Relaxed structures: F-43m InP(110) on Fd-3m C(110)

3 cells of InP(110) on 8 of C(110), with [1-1-2] along [001]; the film is strained by −1.3% and −1.3% in the plane and +1.1% along its normal. The learned potential PET-MAD placed the film on the substrate, for up to three pairs of terminations. DFT then relaxed up to 6 Å on each side of the interface, with the rest of the substrate held and the rest of the film rigid, and the same atoms of each slab alone.

The interface (176 C, 16 H, 33 In and 33 P atoms), relaxed in r2SCAN+rVV10:
258
Lattice="0 7.1176 0 -10.0658 0 0 0 0 50.4" pbc="T T F"
H -7.551 1.197 6.968
H -5.034 1.197 6.968
H -2.518 1.197 6.968
H -0.001 1.197 6.968
H -8.808 3.25 6.969
H -6.292 3.25 6.969
H -3.775 3.25 6.969
H -1.259 3.25 6.969
H -7.551 4.755 6.968
H -5.034 4.755 6.968
H -2.518 4.755 6.968
H -0.001 4.755 6.968
H -8.808 6.809 6.969
H -6.292 6.809 6.969
H -3.775 6.809 6.969
H -1.259 6.809 6.969
C -7.55 1.797 7.88
C -5.033 1.797 7.88
C -2.517 1.797 7.88
C 0 1.797 7.88
C -8.808 2.65 7.88
C -6.291 2.65 7.88
C -3.775 2.65 7.88
C -1.258 2.65 7.88
C -7.55 5.356 7.88
C -5.033 5.356 7.88
C -2.517 5.356 7.88
C 0 5.356 7.88
C -8.808 6.209 7.88
C -6.291 6.209 7.88
C -3.775 6.209 7.88
C -1.258 6.209 7.88
C -8.808 0.003 9.108
C -6.292 0.003 9.108
C -3.775 0.003 9.108
C -1.259 0.003 9.108
C -7.55 0.886 9.108
C -5.033 0.886 9.108
C -2.517 0.886 9.108
C 0 0.886 9.108
C -8.808 3.561 9.108
C -6.292 3.561 9.108
C -3.775 3.561 9.108
C -1.259 3.561 9.108
C -7.55 4.444 9.108
C -5.033 4.444 9.108
C -2.517 4.444 9.108
C 0 4.444 9.108
C -7.549 1.778 10.364
C -5.033 1.778 10.364
C -2.516 1.778 10.364
C 0 1.778 10.364
C -8.808 2.669 10.364
C -6.292 2.669 10.364
C -3.775 2.669 10.364
C -1.259 2.669 10.364
C -7.549 5.337 10.364
C -5.033 5.337 10.364
C -2.516 5.337 10.364
C 0 5.337 10.364
C -8.808 6.228 10.364
C -6.292 6.228 10.364
C -3.775 6.228 10.364
C -1.259 6.228 10.364
C -8.808 0 11.618
C -6.291 0 11.618
C -3.775 0 11.618
C -1.258 0 11.618
C -7.549 0.89 11.618
C -5.033 0.89 11.618
C -2.517 0.89 11.618
C 0 0.89 11.618
C -8.808 3.559 11.618
C -6.291 3.559 11.618
C -3.775 3.559 11.618
C -1.258 3.559 11.618
C -7.549 4.449 11.618
C -5.033 4.449 11.618
C -2.517 4.449 11.618
C 0 4.449 11.618
C -7.549 1.779 12.877
C -5.033 1.779 12.877
C -2.517 1.779 12.877
C 0 1.779 12.877
C -8.808 2.669 12.877
C -6.291 2.669 12.877
C -3.775 2.669 12.877
C -1.258 2.669 12.877
C -7.549 5.338 12.877
C -5.033 5.338 12.877
C -2.517 5.338 12.877
C 0 5.338 12.877
C -8.808 6.228 12.877
C -6.291 6.228 12.877
C -3.775 6.228 12.877
C -1.258 6.228 12.877
C -8.808 0 14.135
C -6.291 0 14.135
C -3.775 0 14.135
C -1.258 0 14.135
C -7.549 0.89 14.135
C -5.033 0.89 14.135
C -2.517 0.89 14.135
C 0 0.89 14.135
C -8.808 3.559 14.135
C -6.291 3.559 14.135
C -3.775 3.559 14.135
C -1.258 3.559 14.135
C -7.549 4.449 14.135
C -5.033 4.449 14.135
C -2.517 4.449 14.135
C 0 4.449 14.135
C -7.549 1.779 15.393
C -5.033 1.779 15.393
C -2.517 1.779 15.393
C 0 1.779 15.393
C -8.808 2.669 15.393
C -6.291 2.669 15.393
C -3.775 2.669 15.393
C -1.258 2.669 15.393
C -7.549 5.338 15.393
C -5.033 5.338 15.393
C -2.517 5.338 15.393
C 0 5.338 15.393
C -8.808 6.228 15.393
C -6.291 6.228 15.393
C -3.775 6.228 15.393
C -1.258 6.228 15.393
C -8.808 0 16.651
C -6.291 0 16.651
C -3.775 0 16.651
C -1.258 0 16.651
C -7.549 0.89 16.651
C -5.033 0.89 16.651
C -2.517 0.89 16.651
C 0 0.89 16.651
C -8.808 3.559 16.651
C -6.291 3.559 16.651
C -3.775 3.559 16.651
C -1.258 3.559 16.651
C -7.549 4.449 16.651
C -5.033 4.449 16.651
C -2.517 4.449 16.651
C 0 4.449 16.651
C -7.544 1.788 17.914
C -5.035 1.774 17.929
C -2.515 1.773 17.9
C -0.007 1.782 17.905
C -8.809 2.664 17.891
C -6.287 2.668 17.918
C -3.779 2.66 17.908
C -1.261 2.664 17.906
C -5.035 5.345 17.925
C -2.514 5.335 17.907
C -0.008 5.345 17.901
C -7.548 5.353 17.903
C -8.811 6.243 17.901
C -6.295 6.23 17.92
C -3.778 6.222 17.911
C -1.252 6.228 17.912
C -8.808 0.037 19.149
C -2.511 0.86 19.141
C -8.816 3.58 19.105
C -7.559 4.448 19.135
C -0.009 4.445 19.148
C -6.313 0.03 19.241
C -10.059 0.917 19.186
C -7.559 0.929 19.203
C -5.036 0.871 19.218
C -3.77 3.55 19.177
C -1.264 3.534 19.173
C -6.294 3.578 19.192
C -5.025 4.433 19.187
C -2.51 4.416 19.154
C -3.764 7.113 19.162
C -1.238 7.11 19.194
C -8.812 6.261 20.346
C -2.536 1.729 20.374
C -3.754 2.632 20.375
C -1.274 2.6 20.443
C -6.305 2.665 20.437
C -8.819 2.756 20.375
C -2.49 5.321 20.356
C -10.015 5.362 20.402
C -7.61 5.366 20.392
C -6.292 6.115 20.37
C -3.702 6.216 20.416
C -1.278 6.158 20.442
C -10.057 1.848 20.455
C -5.04 1.825 20.455
C -7.573 1.87 20.468
C -5.031 5.424 20.463
P -8.835 4.226 21.564
P -2.829 0.267 21.707
In -8.933 0.613 21.924
In -2.339 3.78 21.954
P -4.798 1.278 22.237
In -5.441 3.914 22.159
In -2.716 5.966 24.124
In -6.143 0.541 24.227
In -9.291 3.437 24.184
P -8.596 0.996 24.322
P -5.22 5.315 24.273
P -1.736 3.559 24.354
P -5.207 1.909 26.243
In -2.692 2.184 26.293
P -8.503 4.505 26.341
P -1.882 6.921 26.327
In -5.986 4.303 26.418
In -9.439 6.847 26.36
P -8.555 0.897 28.42
In -6.025 0.916 28.42
In -9.381 3.289 28.42
P -1.845 3.269 28.42
P -5.2 5.642 28.42
In -2.67 5.661 28.42
P -5.2 2.083 30.524
In -2.67 2.103 30.524
P -8.555 4.456 30.524
In -6.025 4.475 30.524
In -9.381 6.848 30.524
P -1.845 6.828 30.524
P -8.555 0.897 32.627
In -6.025 0.916 32.627
In -9.381 3.289 32.627
P -1.845 3.269 32.627
P -5.2 5.642 32.627
In -2.67 5.661 32.627
P -5.2 2.083 34.731
In -2.67 2.103 34.731
P -8.555 4.456 34.731
In -6.025 4.475 34.731
In -9.381 6.848 34.731
P -1.845 6.828 34.731
P -8.555 0.897 36.834
In -6.025 0.916 36.835
In -9.381 3.289 36.835
P -1.845 3.269 36.834
P -5.2 5.642 36.834
In -2.67 5.661 36.835
In -2.682 2.084 38.902
In -6.037 4.456 38.902
In -9.392 6.829 38.902
P -5.218 2.056 38.961
P -8.573 4.428 38.961
P -1.862 6.801 38.961
P -8.557 0.888 41.011
P -1.846 3.26 41.011
P -5.202 5.633 41.011
In -6.028 0.905 41.119
In -9.383 3.278 41.119
In -2.673 5.65 41.119
In -2.911 1.758 42.705
In -6.266 4.13 42.705
In -9.622 6.503 42.705
P -5.309 1.924 43.372
P -8.665 4.296 43.372
P -1.954 6.669 43.372

The strained slab of F-43m InP(110) alone (33 In and 33 P atoms), relaxed in r2SCAN+rVV10:
66
Lattice="0 7.1176 0 -10.0658 0 0 0 0 34.56" pbc="T T F"
P -5.356 1.978 6.526
P -8.712 4.351 6.526
P -2.001 6.723 6.526
In -2.954 1.817 7.194
In -6.309 4.19 7.194
In -9.664 6.562 7.194
In -6.067 0.977 8.775
In -9.422 3.349 8.775
In -2.712 5.722 8.775
P -8.6 0.953 8.897
P -1.889 3.325 8.897
P -5.244 5.698 8.897
P -5.261 2.113 10.943
P -8.616 4.486 10.943
P -1.906 6.858 10.943
In -2.724 2.142 11
In -6.08 4.515 11
In -9.435 6.887 11
P -8.598 0.955 13.073
In -6.068 0.974 13.073
In -9.424 3.347 13.073
P -1.888 3.327 13.073
P -5.243 5.7 13.073
In -2.713 5.719 13.073
P -5.243 2.141 15.176
In -2.713 2.16 15.177
P -8.598 4.513 15.176
In -6.068 4.533 15.177
In -9.424 6.905 15.177
P -1.888 6.886 15.176
P -8.598 0.955 17.28
In -6.068 0.974 17.28
In -9.424 3.347 17.28
P -1.888 3.327 17.28
P -5.243 5.7 17.28
In -2.713 5.719 17.28
P -5.243 2.141 19.383
In -2.713 2.16 19.384
P -8.598 4.513 19.383
In -6.068 4.533 19.384
In -9.424 6.905 19.384
P -1.888 6.886 19.383
P -8.598 0.955 21.487
In -6.068 0.974 21.487
In -9.424 3.347 21.487
P -1.888 3.327 21.487
P -5.243 5.7 21.487
In -2.713 5.719 21.487
P -5.261 2.114 23.614
In -2.725 2.141 23.555
P -8.616 4.486 23.614
In -6.08 4.514 23.555
In -9.435 6.886 23.555
P -1.905 6.859 23.614
P -8.6 0.946 25.664
P -1.889 3.318 25.664
P -5.245 5.691 25.664
In -6.071 0.963 25.772
In -9.426 3.336 25.772
In -2.716 5.708 25.772
In -2.954 1.815 27.358
In -6.31 4.188 27.358
In -9.665 6.561 27.358
P -5.353 1.981 28.025
P -8.708 4.354 28.025
P -1.997 6.726 28.025
